Relaxed point defects in Al4AsSb3 (P-43m)

Each is one defect in a periodic cell, named by the atoms that it adds and removes. Nearby atoms may have rearranged, and its site needn't be the most stable one. Unless it was free, the lattice is the bulk crystal's, which may come from another functional.

One Al vacancy (Al31As8Sb24), relaxed in r2SCAN+rVV10:
63
Lattice="12.0705 0 0 0 12.0705 0 12.0705 12.0705 12.0705" pbc="T T T"
As 6.035 0.01 0.01
As 0.01 6.035 0.01
As 6.027 6.027 0.003
As 0.066 0.066 0.066
Sb 2.884 2.884 0.241
Al 4.559 4.559 1.442
Al 7.476 7.476 1.447
Al 10.656 10.656 1.353
Al 7.495 1.461 1.461
Al 10.708 4.51 1.452
Al 1.461 7.495 1.461
Al 4.51 10.708 1.452
Sb 12.312 2.884 2.884
Sb 2.884 12.312 2.884
Sb 6.043 3.029 3.029
Sb 3.029 6.043 3.029
Sb 9.093 6.008 3.01
Sb 6.008 9.093 3.01
Sb 12.062 9.087 2.994
Sb 9.087 12.062 2.994
Al 13.523 10.708 4.51
Al 10.708 13.523 4.51
Al 7.502 4.588 4.588
Al 13.513 4.559 4.559
Al 4.588 7.502 4.588
Al 10.644 7.488 4.571
Al 7.488 10.644 4.571
Al 4.559 13.513 4.559
As 6.038 6.038 6.038
As 12.074 6.027 6.027
Sb 9.047 9.047 6.016
Sb 15.081 9.093 6.008
As 6.027 12.074 6.027
As 12.08 12.08 6.035
Sb 9.093 15.081 6.008
Sb 15.099 15.099 6.043
Al 7.483 7.483 7.483
Al 13.518 7.476 7.476
Al 10.616 10.616 7.471
Al 16.641 10.644 7.488
Al 7.476 13.518 7.476
Al 13.531 13.531 7.495
Al 10.644 16.641 7.488
Al 16.659 16.659 7.502
Sb 12.062 9.037 9.037
Sb 18.087 9.047 9.047
Sb 9.037 12.062 9.037
Sb 9.047 18.087 9.047
Sb 15.065 12.062 9.087
Sb 12.062 15.065 9.087
Sb 18.078 15.081 9.093
Sb 15.081 18.078 9.093
Al 19.541 10.616 10.616
Al 19.559 16.641 10.644
Al 10.616 19.541 10.616
Al 16.641 19.559 10.644
Al 13.423 10.656 10.656
Al 10.656 13.423 10.656
Al 16.581 13.523 10.708
Al 13.523 16.581 10.708
Sb 21.157 15.065 12.062
Sb 21.107 21.107 12.062
Sb 15.065 21.157 12.062
